Relaxed structures: P4/nmm BaHBr(001) on Pmn21 Te2SO7(010)

2 cells of BaHBr(001) on 1 of Te2SO7(010), with [100] along [001]; the film is strained by +1.8% and −2.3% in the plane and +0.5% along its normal. The learned potential PET-MAD placed the film on the substrate, for up to three pairs of terminations. DFT then relaxed up to 6 Å on each side of the interface, with the rest of the substrate held and the rest of the film rigid, and the same atoms of each slab alone.

The interface (12 Ba, 12 Br, 12 H, 42 O, 6 S and 12 Te atoms), relaxed in r2SCAN+rVV10:
96
Lattice="4.5979 0 0 0 8.8242 0 0 0 60.48" pbc="T T F"
O 0.319 4.415 7.94
S 4.328 4.416 9.227
O 3.463 3.195 9.442
O 3.466 5.638 9.444
O 0.731 4.413 10.358
Te 2.303 2.673 11.211
Te 2.296 6.148 11.218
O 3.974 1.97 11.826
O 3.965 6.855 11.833
O 2.817 4.411 11.88
O 1.686 2.403 13.134
O 1.678 6.41 13.14
O 0.513 8.822 13.17
Te 4.594 1.777 13.74
Te 4.589 7.047 13.746
O 0.136 4.412 14.737
O 3.021 0 14.867
O 1.102 1.22 15.657
O 1.102 7.604 15.657
S 1.938 0 15.862
S 4.237 4.412 16.108
O 3.401 3.192 16.313
O 3.401 5.632 16.313
O 0.722 4.412 17.104
O 2.435 0 17.233
Te 2.282 2.643 18.211
Te 2.282 6.181 18.211
O 4.002 2.091 18.796
O 2.716 4.412 18.82
O 4.002 6.733 18.796
O 0.418 0 20.081
O 1.703 2.321 20.105
O 1.703 6.503 20.105
Te 4.58 1.769 20.69
Te 4.58 7.055 20.69
O 0.136 4.412 21.668
O 3.021 0 21.797
O 1.102 1.22 22.588
O 1.102 7.604 22.588
S 1.938 0 22.793
S 4.237 4.412 23.039
O 3.401 3.192 23.244
O 3.401 5.632 23.244
O 0.722 4.412 24.034
O 2.435 0 24.168
Te 2.284 2.64 25.152
Te 2.282 6.182 25.152
O 2.782 4.411 25.734
O 3.972 2.022 25.76
O 3.969 6.801 25.76
O 0.485 8.822 27
O 1.662 2.427 27.056
O 1.659 6.392 27.056
Te 4.59 1.736 27.664
Te 4.588 7.084 27.664
O 3.04 8.821 28.539
O 1.161 1.216 29.427
O 1.16 7.603 29.426
S 2.01 8.821 29.643
O 2.597 8.819 30.939
Br 0.136 2.267 32.618
Br 0.136 6.523 32.613
Ba 2.439 8.807 33.743
Ba 2.434 4.395 33.843
H 2.434 2.175 35.229
H 2.434 6.614 35.228
H 0.136 8.806 35.182
H 0.135 4.395 35.252
Ba 0.135 2.178 36.646
Ba 0.135 6.611 36.647
Br 2.434 4.394 37.746
Br 2.434 8.807 37.746
Br 0.134 2.188 40.042
Br 0.134 6.601 40.042
Ba 2.433 4.394 41.145
Ba 2.433 8.807 41.145
H 2.433 2.188 42.585
H 0.134 4.394 42.58
H 2.433 6.601 42.585
H 0.134 8.806 42.58
Ba 0.135 2.188 44.021
Ba 0.135 6.6 44.021
Br 2.434 4.394 45.123
Br 2.434 8.807 45.123
Br 0.134 2.188 47.419
Br 0.134 6.601 47.419
Ba 2.429 4.397 48.507
Ba 2.429 8.81 48.507
H 2.429 2.188 49.939
H 0.137 4.394 49.934
H 2.429 6.6 49.939
H 0.137 8.806 49.934
Ba 0.136 2.191 51.357
Ba 0.136 6.603 51.357
Br 2.434 4.398 52.536
Br 2.434 8.81 52.536

The strained slab of P4/nmm BaHBr(001) alone (12 Ba, 12 Br and 12 H atoms), relaxed in r2SCAN+rVV10:
36
Lattice="4.5979 0 0 0 8.8242 0 0 0 33.6" pbc="T T F"
Br 0.122 2.182 6.852
Br 0.122 6.6 6.852
Ba 2.421 4.392 8.026
Ba 2.421 8.805 8.025
H 2.422 2.184 9.448
H 0.12 4.39 9.441
H 2.422 6.594 9.448
H 0.12 8.802 9.444
Ba 0.122 2.186 10.87
Ba 0.123 6.599 10.87
Br 2.421 4.389 11.959
Br 2.421 8.801 11.959
Br 0.122 2.183 14.255
Br 0.122 6.595 14.255
Ba 2.421 4.389 15.357
Ba 2.421 8.801 15.357
H 2.421 2.183 16.798
H 0.122 4.388 16.793
H 2.421 6.595 16.798
H 0.122 8.8 16.793
Ba 0.122 2.183 18.233
Ba 0.122 6.595 18.233
Br 2.421 4.389 19.336
Br 2.421 8.801 19.336
Br 0.122 2.183 21.632
Br 0.122 6.595 21.632
Ba 2.416 4.392 22.719
Ba 2.416 8.804 22.719
H 0.124 4.388 24.146
H 0.124 8.801 24.146
H 2.417 2.182 24.152
H 2.417 6.594 24.152
Ba 0.124 2.185 25.57
Ba 0.124 6.597 25.57
Br 2.422 4.392 26.748
Br 2.422 8.804 26.748
